Relaxed structures: amorphous SiO2/HfO2 with an oxide layer of 75% Ga and 25% Mg

Each slab has the added oxide between SiO2 below and HfO2 above. Learned potentials melted, quenched and relaxed it. DFT then relaxed only its middle, for up to 12 steps.

A slab (Ga6Hf24Mg2O107Si24), relaxed in r2SCAN:
163
Lattice="10.5 0 0 0 10.5 0 0 0 29" pbc="T T F"
O 7.549 8.555 5.422
O 9.002 6.321 5.604
O 10.416 8.448 5.559
O 5.518 10.246 5.767
O 6.22 2.295 5.954
Si 8.935 7.883 5.963
O 3.552 1.296 6.064
O 8.865 1.651 6.147
O 2.024 6.709 6.216
O 2.268 9.375 6.175
O 0.997 1.225 6.292
Si 5.123 1.172 6.444
O 8.237 4.099 6.413
O 0.493 4.634 6.362
Si 1.264 8.144 6.463
Si 6.49 9.203 6.501
Si 9.44 5.14 6.632
Si 2.34 0.419 6.698
Si 7.66 2.62 6.666
Si 10.136 1.412 7.117
Si 1.809 5.321 7.082
O 3.163 4.462 7.385
O 5.609 8.139 7.357
O 7.305 10.165 7.55
O 8.773 8.165 7.572
O 9.89 0.076 7.995
O 0.75 8.021 8.012
O 5.156 1.197 8.082
O 10.246 2.674 8.146
O 9.471 5.821 8.11
O 2.434 0.303 8.308
O 7.465 2.416 8.27
Si 8.641 9.618 8.274
O 1.423 5.681 8.636
O 5.323 3.706 8.782
Si 4.047 4.688 8.777
O 4.529 6.225 8.788
Si 0.167 6.698 8.808
Si 5.025 7.752 8.833
Si 6.013 2.256 8.979
O 3.753 8.69 9.249
Si 10.497 2.765 9.743
Si 2.963 10.122 9.677
O 6.227 7.858 9.911
O 8.368 9.481 9.851
O 1.422 2.101 10.009
O 3.289 3.893 10.038
O 10.217 7.155 10.248
O 3.699 0.968 10.313
O 6.288 1.829 10.497
O 9.363 1.888 10.486
O 0.005 4.217 10.528
Si 2.884 2.395 10.623
Si 7.249 8.75 10.781
O 1.822 9.698 10.781
O 6.369 9.864 11.55
Si 9.669 7.336 11.746
Si 6.483 0.961 11.841
O 8.12 7.819 11.78
Si 9.414 1.639 12.089
Si 10.478 4.455 12.149
O 2.822 2.39 12.208
Si 1.067 9.764 12.24
O 0.051 0.535 12.389
O 0.158 8.405 12.442
O 7.938 1.187 12.52
O 9.714 5.869 12.456
O 9.799 3.092 12.766
O 5.369 1.42 12.893
O 1.376 4.615 12.975
O 2.112 9.84 13.459
Ga 2.147 2.967 13.706
Si 5.058 1.403 14.472
Mg 1.341 5.662 14.669
O 3.67 2.228 14.793
O 4.838 10.311 14.879
Hf 2.93 9.136 15.132
O 1.273 2.899 15.246
O 2.031 7.394 15.217
O 6.154 2.047 15.383
O 7.58 7.995 15.418
O 9.024 1.938 15.489
O 3.101 4.92 15.457
O 10.119 5.194 15.529
O 4.55 7.902 15.548
Ga 10.058 3.333 15.758
Hf 6.109 9.151 16.048
O 7.265 4.957 16.127
Hf 8.488 6.419 16.198
Ga 3.448 3.325 16.302
Ga 3.613 6.477 16.27
Ga 7.556 1.782 16.485
O 2.374 9.582 16.947
O 7.317 10.493 17.067
O 4.809 3.387 17.596
O 10.222 3.318 17.725
O 4.854 6.175 17.666
O 2.284 6.451 17.748
O 10.15 6.773 17.695
O 2.279 3.074 17.755
O 5.103 9.655 17.768
O 7.457 2.917 17.947
Hf 6.519 4.786 18.018
O 7.53 6.7 17.954
Hf 1.132 8.314 18.082
O 0.146 10.087 18.067
Mg 1.156 1.356 18.184
Hf 1.136 4.787 18.243
Hf 6.762 10.134 19.063
O 2.842 1.159 19.252
Hf 3.871 2.937 19.329
Hf 8.973 2.967 19.356
Hf 3.844 6.402 19.381
Hf 8.966 6.789 19.414
O 2.759 8.274 19.395
O 8.235 8.787 19.389
Hf 3.854 9.944 19.361
O 8.155 1.032 19.502
O 8.044 4.828 19.482
O 2.725 4.713 19.577
Ga 9.571 10.245 19.557
O 5.366 1.121 19.788
O 5.275 4.819 19.827
O 0.049 4.947 19.825
O 0.08 1.518 19.853
O 0.149 8.149 19.854
O 5.438 8.562 19.914
O 4.153 3.095 21.482
O 9.406 3.098 21.472
O 4.155 6.591 21.481
O 9.406 6.59 21.472
O 4.159 10.091 21.48
O 9.409 10.09 21.472
O 1.433 3.086 21.674
O 6.68 3.09 21.677
O 1.433 6.586 21.676
O 6.682 6.589 21.677
O 1.436 10.087 21.671
O 6.683 10.089 21.673
Hf 0.323 1.335 21.956
Hf 5.571 1.338 21.965
Hf 0.32 4.837 21.959
Hf 5.568 4.84 21.967
Hf 0.323 8.335 21.956
Hf 5.571 8.34 21.965
Hf 2.904 3.085 23.066
Hf 8.158 3.089 23.059
Hf 2.905 6.585 23.066
Hf 8.159 6.587 23.061
Hf 2.906 10.085 23.063
Hf 8.159 10.088 23.057
O 4.201 1.339 23.437
O 9.453 1.341 23.426
O 4.199 4.84 23.44
O 9.452 4.841 23.433
O 4.201 8.338 23.437
O 9.453 8.338 23.428
O 1.759 1.334 23.487
O 7.014 1.338 23.487
O 1.758 4.834 23.489
O 7.011 4.839 23.49
O 1.759 8.337 23.487
O 7.013 8.34 23.488

A slab (Ga6Hf24Mg2O107Si24), relaxed in r2SCAN:
163
Lattice="10.5 0 0 0 10.5 0 0 0 28" pbc="T T F"
O 6.747 2.186 5.245
O 5.884 4.93 5.159
O 7.482 9.965 5.311
O 4.007 6.961 5.443
O 6.456 7.503 5.457
O 4.28 2.982 5.607
O 2.395 1.121 5.727
O 2.08 8.963 5.651
Si 5.82 3.424 5.814
O 1.711 3.65 5.811
O 1.597 6.34 5.78
Si 5.43 6.338 5.886
Si 7.099 0.85 6.111
Si 2.645 7.499 6.133
Si 7.484 8.54 6.123
Si 2.865 2.581 6.248
O 9.919 5.189 6.23
O 8.898 7.745 6.169
Si 1.023 4.974 6.422
Si 1.762 10.338 6.481
O 0.201 0.15 6.811
O 5.765 0.5 7.011
O 8.332 1.097 7.131
Si 9.241 6.435 7.059
O 6.34 3.605 7.355
O 5.428 6.012 7.501
O 2.886 7.628 7.737
O 7.07 8.876 7.671
O 3.097 2.569 7.847
O 7.943 5.783 7.751
Si 9.657 0.679 7.941
O 2.472 10.2 7.925
O 1.308 4.886 8.024
Si 6.574 5.019 8.138
O 10.321 6.966 8.181
Si 6.027 9.979 8.261
O 10.076 2.051 8.736
Si 3.154 8.936 8.659
O 4.735 9.194 8.789
Si 0.508 5.771 9.113
O 9.399 10.06 9.094
Si 3.082 2.623 9.428
O 6.427 0.393 9.556
O 3.954 3.946 9.722
O 10.05 4.598 9.688
O 6.436 4.877 9.715
O 3.909 1.345 10.044
Si 0.012 3.045 9.966
O 1.626 2.768 10.072
O 2.701 8.675 10.178
O 1.395 6.394 10.306
Si 5.311 4.08 10.545
Si 5.44 1.16 10.591
Si 9.421 9.562 10.648
O 5.978 2.656 10.913
O 0.24 8.67 10.875
Si 1.586 7.853 11.003
O 8.161 8.593 10.993
O 9.937 2.844 11.453
O 6.515 6.789 11.729
O 9.43 0.197 11.758
O 4.832 4.883 11.854
O 5.43 0.391 12.015
Si 7.838 7.586 12.212
Ga 10.392 1.486 12.511
O 2.049 7.653 12.561
O 8.957 6.594 12.735
Si 5.675 5.899 12.751
O 2.487 4.075 12.905
O 1.735 1.437 13.034
Mg 2.747 5.88 13.313
Si 5.381 0.954 13.529
Si 2.704 2.686 13.563
O 4.635 6.807 13.592
O 7.232 8.367 13.621
O 4.297 2.207 13.665
O 6.499 5.019 13.83
O 6.696 1.734 14.063
Mg 8.514 5.266 14.082
O 10.313 8.913 14.21
O 9.989 1.407 14.37
O 5.019 10.18 14.45
Hf 1.593 8.316 14.511
Ga 8.704 8.443 14.804
Hf 5.357 8.324 14.861
Ga 1.177 1.077 15.02
O 1.802 6.388 15.013
O 2.236 2.65 15.149
O 8.165 3.579 15.121
Hf 6.052 3.529 15.25
O 2.24 10.108 15.273
O 8.586 6.716 15.482
Hf 8.324 1.636 15.553
O 3.624 7.94 15.649
O 8.2 9.964 15.867
O 4.362 3.858 16.344
O 6.42 1.91 16.596
O 6.536 4.901 16.742
O 6.256 8.177 16.707
O 1.09 8.264 16.755
O 1.25 1.223 16.942
Hf 2.483 6.732 16.951
Hf 2.734 2.908 17.181
O 1.908 4.786 17.241
Ga 2.563 10.141 17.19
O 9.118 1.97 17.297
Hf 8.063 6.091 17.288
O 3.803 1.01 17.4
Ga 7.85 9.488 17.606
O 9.461 4.999 17.913
O 8.771 7.87 17.957
O 3.473 8.779 18.038
O 4.163 6.31 18.103
Hf 5.509 1.512 18.355
Hf 5.331 4.643 18.363
Hf 5.206 8.043 18.45
Hf 10.462 1.297 18.482
Hf 0.111 8.447 18.505
Ga 0.582 4.812 18.602
O 9.32 10.125 18.608
O 4.08 3.09 18.741
O 6.409 10.03 18.728
O 1.21 3.009 18.909
O 6.628 6.44 18.912
O 1.246 6.656 18.885
O 1.346 10.093 18.888
O 6.627 3.109 18.99
O 0.175 1.317 20.575
O 5.427 1.314 20.577
O 0.172 4.804 20.585
O 5.422 4.804 20.579
O 0.174 8.303 20.575
O 5.425 8.304 20.572
O 2.7 1.307 20.766
O 7.95 1.31 20.773
O 2.696 4.803 20.779
O 7.947 4.807 20.782
O 2.696 8.301 20.763
O 7.947 8.309 20.77
Hf 1.58 3.054 21.065
Hf 6.832 3.058 21.067
Hf 1.579 6.551 21.064
Hf 6.832 6.557 21.061
Hf 1.584 10.055 21.052
Hf 6.834 10.059 21.06
Hf 4.166 1.304 22.156
Hf 9.419 1.308 22.16
Hf 4.167 4.802 22.162
Hf 9.416 4.806 22.168
Hf 4.165 8.302 22.151
Hf 9.416 8.307 22.157
O 0.208 3.054 22.539
O 5.456 3.056 22.536
O 0.206 6.559 22.536
O 5.455 6.556 22.528
O 0.207 10.059 22.519
O 5.455 10.055 22.524
O 3.016 3.05 22.591
O 8.268 3.057 22.596
O 3.017 6.557 22.588
O 8.266 6.562 22.59
O 3.017 10.052 22.577
O 8.269 10.058 22.588

A slab (Ga6Hf24Mg2O107Si24), relaxed in r2SCAN:
163
Lattice="10.5 0 0 0 10.5 0 0 0 29" pbc="T T F"
O 0.84 8.941 5.459
O 9.098 7.178 5.701
O 3.725 9.862 5.722
O 5.346 7.885 5.778
O 6.382 10.398 5.912
O 1.665 0.791 6.026
O 8.989 4.465 5.963
O 8.192 1.866 6.118
O 2.261 3.598 6.19
O 4.191 5.452 6.154
O 6.791 5.821 6.178
Si 9.937 8.491 6.238
Si 2.143 9.735 6.163
Si 5.168 9.394 6.346
O 8.937 9.77 6.327
Si 8.383 5.905 6.448
Si 7.77 0.373 6.626
Si 5.375 6.476 6.576
Si 1.586 2.216 6.788
Si 9.028 3.075 6.815
O 0.037 2.566 6.994
Si 2.922 4.879 6.982
O 1.899 6.135 7.221
O 2.336 8.826 7.524
O 10.449 7.977 7.692
Si 1.474 7.513 8.001
O 5.347 9.317 7.974
O 8.534 5.994 8.073
O 7.542 0.557 8.222
O 2.355 1.893 8.174
O 5.153 6.781 8.173
O 8.458 3.424 8.313
O 3.437 4.273 8.413
Si 5.214 8.133 9.089
Si 2.932 2.97 9.228
Si 8.52 4.809 9.183
O 1.546 7.272 9.56
Si 7.533 10.129 9.573
O 6.711 8.727 9.747
O 1.579 3.421 10.028
O 9.076 9.705 10.02
O 7.176 4.735 10.073
O 9.819 4.833 10.136
O 4.188 8.184 10.26
O 3.931 2.448 10.446
O 7.226 0.876 10.643
O 9.737 2.211 10.558
Si 0.14 3.562 10.696
Mg 2.431 8.183 10.879
Si 8.443 1.661 11.394
Si 7.003 4.364 11.63
Si 9.424 9.485 11.58
O 0.545 9.271 11.88
Si 4.335 2.868 11.983
O 5.468 3.997 11.955
O 7.844 3.028 12.076
O 8.574 8.222 12.139
O 9.075 0.439 12.323
O 0.423 3.857 12.282
O 7.422 5.733 12.373
O 1.613 1.508 12.602
O 5.922 7.966 12.585
O 3.088 3.589 12.745
Si 7.406 7.301 12.787
O 3.152 8.897 12.805
O 4.834 1.637 13.025
Si 1.578 3.077 13.066
Hf 1.546 10.233 13.297
Si 4.585 8.333 13.428
O 5.07 9.717 14.263
Si 4.697 0.816 14.429
O 4.35 7.109 14.428
O 7.775 7.193 14.351
O 0.165 0.014 14.594
O 1.365 3.287 14.669
O 8.034 10.09 14.741
O 8.871 2.167 14.821
O 3.155 1.064 14.952
Si 9.224 0.603 15.124
O 1.631 6.758 15.136
Ga 3.299 6.297 15.629
O 9.366 5.105 15.709
O 5.629 1.005 15.784
Ga 6.621 9.785 15.752
Hf 2.658 2.746 16.012
Ga 8.558 3.479 15.992
O 3.804 4.48 16.017
Ga 0.199 6.28 16.025
O 6.917 4.52 16.111
Hf 7.701 6.497 16.108
O 6.259 8.057 16.301
O 9.413 0.571 16.729
O 9.386 7.385 16.855
O 3.76 6.751 17.432
Hf 5.328 4.338 17.549
O 1.512 2.427 17.641
O 4.079 2.557 17.586
O 9.396 3.179 17.773
O 0.976 5.978 17.823
O 6.774 10.034 17.751
O 6.571 2.728 17.904
O 4.222 9.742 17.879
O 1.433 9.81 17.88
O 6.415 6.162 17.962
Hf 5.31 1.003 18.129
Hf 5.289 8.025 18.099
Mg 0.212 8.15 18.139
Hf 0.035 0.787 18.271
Ga 10.418 4.598 18.525
O 9.607 9.448 18.938
O 3.748 4.561 19.096
Hf 2.631 6.302 19.268
Hf 2.699 2.722 19.359
Hf 7.908 2.976 19.367
O 8.848 4.983 19.398
Hf 2.732 9.709 19.375
O 8.976 1.261 19.547
Hf 7.863 9.968 19.452
O 3.83 1.036 19.584
Ga 7.378 6.098 19.611
O 3.889 7.9 19.662
O 6.769 8.011 19.724
O 1.24 4.357 19.826
O 1.345 7.92 19.794
O 1.335 1.061 19.902
O 6.472 1.053 19.859
O 6.412 4.454 19.879
O 2.443 2.759 21.511
O 7.692 2.77 21.503
O 2.445 6.265 21.509
O 7.695 6.256 21.502
O 2.442 9.761 21.51
O 7.69 9.758 21.502
O 5.166 2.763 21.697
O 10.418 2.763 21.697
O 5.169 6.262 21.695
O 10.421 6.264 21.702
O 5.164 9.763 21.698
O 10.415 9.763 21.696
Hf 1.035 1.013 21.993
Hf 6.281 1.013 21.985
Hf 1.038 4.513 21.993
Hf 6.289 4.513 21.988
Hf 1.037 8.014 21.995
Hf 6.284 8.013 21.985
Hf 3.703 2.761 23.093
Hf 8.95 2.762 23.086
Hf 3.705 6.261 23.091
Hf 8.95 6.26 23.088
Hf 3.7 9.761 23.093
Hf 8.948 9.761 23.086
O 2.409 1.011 23.465
O 4.851 1.012 23.517
O 7.658 1.014 23.451
O 10.098 1.012 23.515
O 2.414 4.514 23.463
O 4.856 4.512 23.515
O 7.661 4.514 23.463
O 10.103 4.511 23.517
O 2.412 8.014 23.466
O 4.854 8.011 23.514
O 7.66 8.01 23.454
O 10.1 8.014 23.518

A slab (Ga6Hf24Mg2O107Si24), relaxed in r2SCAN:
163
Lattice="10.5 0 0 0 10.5 0 0 0 29" pbc="T T F"
O 9.739 0.756 5.454
O 1.187 9.284 5.583
O 9.006 8.667 5.781
O 8.738 3.546 5.88
O 8.251 6.157 5.865
Si 10.173 9.781 6.04
O 2.245 6.961 6.24
O 3.973 8.956 6.183
O 6.047 0.08 6.298
Si 9.345 2.083 6.364
O 5.645 2.652 6.39
O 3.972 4.904 6.389
O 6.487 8.022 6.452
Si 2.411 8.58 6.455
Si 8.047 7.609 6.578
Si 8.325 4.835 6.802
O 3.032 2.526 6.908
Si 5.438 9.182 6.858
O 0.265 2.458 7.03
Si 4.377 3.445 7.021
Si 6.451 1.424 7.102
O 8.058 1.578 7.224
Si 2.793 5.747 7.168
O 1.712 4.614 7.64
O 6.914 4.845 7.649
Si 1.647 2.975 7.662
O 10.213 9.863 7.661
O 9.506 5.06 7.914
O 2.159 9.079 7.991
O 8.411 7.379 8.187
O 3.34 6.514 8.481
O 5.422 9.258 8.501
O 5.941 1.275 8.635
O 4.755 3.789 8.582
O 0.404 7.352 8.584
Si 0.667 8.96 8.604
Si 9.608 6.411 8.813
Si 6.05 4.673 9.03
O 1.731 2.239 9.092
Si 5.572 10.477 9.546
O 5.694 6.091 9.655
Si 4.175 6.713 9.856
O 6.966 3.77 9.966
O 0.542 9.453 10.12
O 9.513 5.915 10.353
O 6.719 9.775 10.51
O 4.605 0.657 10.63
O 4.416 8.102 10.575
Si 1.404 2.492 10.703
O 3.453 5.726 10.94
O 0.698 3.938 11.043
O 0.373 1.34 11.208
Si 7.255 3.233 11.424
Si 0.067 10.273 11.423
O 7.267 1.641 11.482
Si 9.901 4.83 11.529
O 2.761 2.231 11.575
O 8.986 10.126 11.58
Si 7.492 0.093 11.69
O 8.709 3.759 11.819
Mg 5.865 8.189 11.837
O 2.725 10.06 11.836
Si 3.629 0.888 11.891
O 2.122 7.517 12.332
O 6.068 3.753 12.409
Si 3.268 6.371 12.406
O 0.541 9.565 12.818
O 9.914 5.648 12.929
Si 2.067 9.017 12.878
O 4.707 6.967 13.02
O 6.798 9.976 13.007
O 4.31 0.847 13.379
O 2.733 5.213 13.362
O 7.359 7.407 13.497
Si 6.164 3.78 14.016
Ga 8.534 6.034 14.024
O 2.801 9.072 14.316
Ga 7.491 9.032 14.42
O 7.24 2.667 14.487
O 6.804 5.22 14.464
Ga 5.678 6.904 14.626
O 4.771 3.548 14.82
Ga 3.462 4.918 14.916
Hf 4.201 10.241 15.039
O 5.76 8.76 15.161
O 9.028 8.973 15.281
O 9.259 6.128 15.745
O 2.738 0.807 15.948
O 4.472 6.175 15.875
O 2.256 4.078 15.992
O 5.419 1.127 16.326
Hf 7.197 2.126 16.327
Mg 3.64 2.547 16.293
O 8.87 1.274 16.431
Hf 10.133 7.967 16.533
O 1.302 6.925 16.66
O 6.902 6.313 17.086
O 0.338 9.674 17.394
O 7.491 3.735 17.479
Hf 1.993 5.312 17.52
Hf 8.627 5.473 17.549
O 4.029 9.553 17.528
O 4.08 4.154 17.627
Hf 2.12 0.165 17.782
O 0.1 4.593 17.755
O 7.281 10.127 17.848
Hf 5.228 5.844 17.922
Ga 5.435 0.386 18.135
Hf 9.387 0.461 18.153
O 8.972 7.464 18.153
O 0.718 1.565 18.394
O 3.497 1.571 18.352
O 3.358 6.654 18.483
O 5.922 2.058 18.963
O 5.742 7.376 19.186
Hf 7.418 8.613 19.158
O 8.896 2.078 19.279
Hf 4.116 3.136 19.316
Hf 0.11 3.282 19.264
Hf 3.913 8.439 19.253
Ga 7.372 3.212 19.425
O 2.089 4.159 19.511
O 5.684 4.556 19.646
O 8.883 4.604 19.636
O 2.333 9.702 19.596
O 5.539 9.811 19.712
O 8.982 9.755 19.74
O 0.32 3.323 21.344
O 3.844 3.323 21.347
O 7.332 3.321 21.35
O 0.334 8.573 21.342
O 3.854 8.575 21.34
O 7.344 8.572 21.345
O 0.335 0.601 21.535
O 3.84 0.602 21.533
O 7.338 0.602 21.542
O 0.337 5.848 21.542
O 3.842 5.85 21.543
O 7.338 5.851 21.548
Hf 2.087 4.742 21.827
Hf 5.59 4.737 21.836
Hf 9.084 4.736 21.833
Hf 2.089 9.992 21.82
Hf 5.591 9.988 21.823
Hf 9.086 9.987 21.826
Hf 0.331 2.074 22.927
Hf 3.837 2.073 22.928
Hf 7.334 2.074 22.935
Hf 0.341 7.326 22.928
Hf 3.845 7.328 22.927
Hf 7.343 7.328 22.934
O 2.085 0.933 23.345
O 2.079 3.373 23.294
O 5.584 3.37 23.312
O 9.078 3.371 23.311
O 2.095 8.626 23.291
O 5.595 8.624 23.303
O 9.091 8.623 23.305
O 5.582 0.927 23.351
O 9.087 0.928 23.353
O 2.091 6.186 23.351
O 5.59 6.182 23.359
O 9.093 6.18 23.357

A slab (Ga6Hf24Mg2O107Si24), relaxed in r2SCAN:
163
Lattice="10.5 0 0 0 10.5 0 0 0 28" pbc="T T F"
O 8.508 2.124 5.091
O 2.84 7.321 5.141
O 8 7.351 5.101
O 0.157 7.94 5.058
O 0.565 1.267 5.245
O 5.884 2.443 5.33
O 5.411 6.386 5.306
O 2.162 9.77 5.255
O 3.276 1.653 5.461
O 7.429 4.682 5.459
O 9.048 9.944 5.456
Si 1.643 8.293 5.638
Si 9.534 1 5.723
Si 9.2 8.319 5.707
Si 7.337 3.072 5.764
Si 6.974 6.236 5.777
Si 1.981 0.748 5.87
Si 3.934 6.487 6
O 3.195 5.057 6.225
Si 4.66 1.943 6.28
O 4.979 0.571 7.096
O 1.437 8.235 7.235
O 9.583 1.3 7.327
O 9.196 7.953 7.31
O 7.467 2.858 7.372
O 4.41 3.12 7.369
O 7.012 6.582 7.378
O 4.149 7.168 7.442
O 1.915 0.639 7.516
Si 3.121 4.091 7.513
O 1.792 3.168 7.645
O 7.395 0.229 7.942
Si 8.22 1.629 8.13
Si 5.835 0.018 8.349
Si 8.152 7.243 8.339
O 5.454 9.017 8.522
Si 1.863 1.843 8.607
Si 1.509 8.045 8.834
Si 4.31 7.952 8.849
O 3.637 4.644 8.97
O 8.904 6.008 9.145
O 2.924 8.759 9.216
O 1.58 6.483 9.332
O 7.61 8.175 9.526
O 5.665 1.005 9.604
O 8.418 2.022 9.64
O 3.134 2.057 9.559
O 0.649 1.871 9.698
O 0.33 8.728 9.703
Si 3.512 3.53 10.185
O 4.705 7.399 10.308
Si 9.004 5.556 10.709
Si 1.613 5.747 10.806
O 2.29 4.273 10.92
O 8.154 4.214 11.046
Si 5.416 1.509 11.12
Si 8.194 2.593 11.115
O 4.729 3.022 11.123
Si 7.834 8.222 11.136
O 0.053 5.339 11.171
Si 0.02 9.204 11.232
Si 0.523 1.654 11.316
O 8.915 9.401 11.375
O 0.751 0.088 11.529
O 8.371 6.758 11.603
O 4.64 0.243 11.775
O 6.888 1.891 11.767
Hf 4.646 8.734 11.824
O 9.56 2.176 11.896
O 2.409 6.635 11.868
O 6.54 8.584 11.996
O 1.488 2.374 12.361
O 0.505 8.202 12.369
O 3.971 7.892 13.501
Hf 0.757 3.646 13.703
Ga 2.626 6.502 13.695
O 2.246 4.762 14.048
O 9.637 4.735 14.125
Ga 0.207 8.488 14.11
O 8.966 7.946 14.472
O 5.636 9.869 14.518
O 2.711 10.104 14.583
O 10.382 10.145 14.822
O 1.323 7.262 14.944
Hf 8.719 6.142 15.138
O 0.765 2.342 15.229
Ga 1.384 0.531 15.33
Hf 4 8.899 15.315
Mg 8.517 9.805 15.323
O 6.817 6.419 15.592
Si 5.809 0.465 15.705
O 4.641 1.578 15.712
O 3.696 6.666 15.654
O 7.363 0.957 15.877
Ga 5.198 5.831 16.286
Ga 2.096 7.002 16.683
O 5.394 4.167 16.927
O 5.432 9.833 16.926
O 2.677 8.736 16.995
O 9.27 3.591 17.084
O 9.11 6.275 17.087
O 8.546 8.986 17.067
O 1.675 0.798 17.174
O 2.309 3.567 17.249
Hf 0.558 2.562 17.285
Hf 4.126 2.622 17.368
Hf 7.821 2.125 17.68
O 9.665 1.126 17.789
Hf 7.331 7.408 17.766
O 5.453 6.732 17.883
O 5.874 1.886 18.029
O 1.527 6.12 18.119
O 3.734 1.006 18.726
Hf 9.197 4.911 18.708
Hf 2.413 9.919 18.654
Hf 9.15 9.909 18.739
Hf 5.574 0.027 18.898
Ga 2.277 4.652 18.91
Mg 5.797 4.983 18.94
O 7.6 0.703 19.067
O 7.691 3.58 19.144
O 7.66 6.086 19.149
O 0.506 3.699 19.157
O 3.985 3.897 19.217
O 0.533 9.192 19.177
O 7.39 8.77 19.27
O 4.101 9.036 19.301
O 2.278 4.849 20.899
O 9.277 4.849 20.894
O 5.775 4.855 20.896
O 2.279 10.097 20.898
O 5.777 10.104 20.894
O 9.274 10.1 20.895
O 2.276 2.32 21.09
O 5.776 2.327 21.089
O 9.277 2.323 21.09
O 2.276 7.57 21.092
O 5.776 7.577 21.095
O 9.277 7.572 21.085
Hf 0.527 3.437 21.38
Hf 4.026 3.44 21.38
Hf 7.527 3.441 21.377
Hf 0.527 8.686 21.377
Hf 4.025 8.689 21.382
Hf 7.527 8.691 21.378
Hf 2.276 0.85 22.482
Hf 5.776 0.854 22.479
Hf 9.275 0.852 22.48
Hf 2.276 6.1 22.483
Hf 5.776 6.104 22.483
Hf 9.276 6.103 22.477
O 0.525 10.056 22.849
O 0.526 1.998 22.909
O 4.025 2 22.906
O 7.525 2.001 22.904
O 0.526 4.807 22.851
O 4.027 4.808 22.855
O 7.527 4.809 22.851
O 0.523 7.249 22.906
O 4.024 7.25 22.91
O 7.529 7.251 22.905
O 4.027 10.058 22.855
O 7.526 10.059 22.853

A slab (Ga6Hf24Mg2O107Si24), relaxed in r2SCAN:
163
Lattice="10.5 0 0 0 10.5 0 0 0 29" pbc="T T F"
O 2.934 7.616 5.39
O 2.021 5.082 5.543
O 2.283 10.496 5.758
O 10.009 3.853 5.909
O 4.697 5.555 5.948
Si 3.159 6.142 6.074
O 1.854 2.555 6.163
O 7.084 4.106 6.164
Si 1.091 3.98 6.342
Si 2.674 8.983 6.272
O 6.705 0.15 6.522
Si 2.622 1.268 6.742
O 4.266 1.364 6.73
O 9.384 10.019 6.719
Si 8.585 3.684 6.755
Si 6.032 5.204 6.838
O 4.204 9.258 6.849
Si 5.177 0.056 7.129
O 8.49 2.088 7.099
O 6.965 6.523 7.091
O 1.292 8.655 7.103
Si 8.154 0.487 7.25
O 9.471 7.399 7.322
Si 10.236 8.835 7.515
O 2.877 6.383 7.661
O 1.141 4.42 7.908
O 8.774 4.814 7.936
Si 8.352 6.4 7.954
O 2.164 1.002 8.302
O 5.543 4.683 8.312
Si 2.068 5.465 8.724
O 5.476 10.496 8.692
O 8.065 0.122 8.828
O 10.206 9.215 9.095
O 10.36 1.117 9.268
O 3.187 4.464 9.37
O 8.177 6.621 9.552
Si 1.367 1.381 9.678
Si 4.719 4.706 9.72
Si 9.265 0.104 9.904
O 1.526 6.368 9.926
O 6.101 8.4 10.116
Si 5.48 9.897 10.144
O 4.852 6.205 10.35
O 1.279 2.868 10.354
Mg 0.436 7.983 10.421
O 3.949 9.769 10.521
O 1.844 0.507 10.957
O 8.682 1.246 11.092
O 4.971 3.802 11.061
Si 8.356 6.18 11.068
O 8.804 9.418 11.072
Si 5.67 7.314 11.203
O 6.289 0.158 11.302
O 9.858 6.692 11.528
O 1.918 8.502 11.499
Si 2.777 9.844 11.613
O 8.203 4.71 11.744
Mg 2.817 6.735 11.658
Si 7.837 0.077 11.794
O 7.09 6.861 11.927
Si 1.261 3.024 11.962
O 4.563 7.675 12.3
O 2.804 2.907 12.427
O 0.543 4.432 12.363
Si 4.168 3.768 12.521
O 0.453 1.886 12.789
Si 0.103 5.906 12.818
O 3.614 5.23 13.068
O 3.429 10.052 13.1
O 1.448 6.656 13.265
Ga 7.763 5.299 13.42
O 7.72 10.35 13.361
O 5.169 3.05 13.559
Ga 4.494 8.779 13.827
O 9.38 6.075 13.909
Si 0.393 1.568 14.357
O 6.097 8.362 14.537
O 6.528 5.262 14.675
O 9.38 1.209 14.802
Si 8.404 10.396 14.793
O 1.368 0.325 14.862
Hf 2.63 6 14.883
O 9.434 9.14 15.12
O 0.93 2.789 15.233
Ga 5.484 3.699 15.184
O 3.728 7.633 15.233
O 0.856 5.435 15.57
O 4.169 4.881 15.83
Hf 5.994 6.952 15.876
O 7.333 0.008 15.974
Hf 9.846 6.851 16.08
O 1.205 8.061 16.143
O 8.888 4.912 16.178
Ga 0.354 9.685 16.195
Ga 2.444 1.007 16.291
Ga 0.057 3.892 16.407
O 6.424 2.837 16.505
O 7.841 7.535 16.475
O 3.613 2.371 16.591
O 3.749 10.26 16.927
O 1.098 0.398 17.396
O 2.689 6.205 17.381
O 5.222 7.958 17.448
Hf 3.101 8.229 17.452
Hf 7.768 9.322 17.546
Hf 7.711 4.032 17.574
Hf 5.079 1.288 17.739
O 9.515 3.027 17.741
O 1.467 3.667 17.737
Hf 3.417 4.189 17.704
O 6.381 5.629 17.72
O 10.163 6.474 17.926
O 9.652 9.473 17.897
O 6.689 0.356 18.458
O 4.99 3.188 18.679
O 1.48 8.336 18.822
Hf 1.204 6.23 19.123
Hf 5.792 6.966 19.249
Hf 0.4 2.879 19.342
O 7.125 8.582 19.333
Hf 0.661 10.178 19.332
O 3.768 7.722 19.428
O 2.762 4.844 19.495
O 4.458 0.761 19.553
O 1.844 1.329 19.625
O 7.727 3.986 19.614
O 9.717 1.222 19.687
O 10.415 4.747 19.928
Hf 6.029 10.134 20.415
Hf 6.006 3.39 20.525
O 5.149 5.347 20.471
O 7.507 6.508 20.786
O 6.837 1.588 20.918
O 5.495 8.002 21.046
O 1.968 9.811 21.045
O 1.604 3.166 21.17
O 1.822 6.426 21.184
O 9.979 9.786 21.168
Hf 3.18 1.174 21.307
Hf 8.819 4.854 21.424
O 9.865 6.644 21.422
Hf 8.786 1.031 21.459
O 4.228 2.993 21.459
Hf 3.122 4.787 21.484
Hf 3.411 8.211 21.493
O 9.474 2.95 21.663
O 4.407 10.135 21.731
Hf 8.481 8.154 21.829
O 7.478 9.947 21.827
O 6.91 4.367 22.204
Hf 6.036 6.231 22.283
O 4.041 6.377 22.545
Hf 0.787 9.884 22.757
Hf 0.611 2.999 22.864
Hf 0.725 6.537 22.883
O 1.999 1.216 22.97
O 2.08 8.262 23.123
O 9.995 1.034 23.151
O 1.991 4.641 23.192
O 10.015 4.825 23.204
O 7.311 7.357 23.235
O 10.053 8.294 23.308
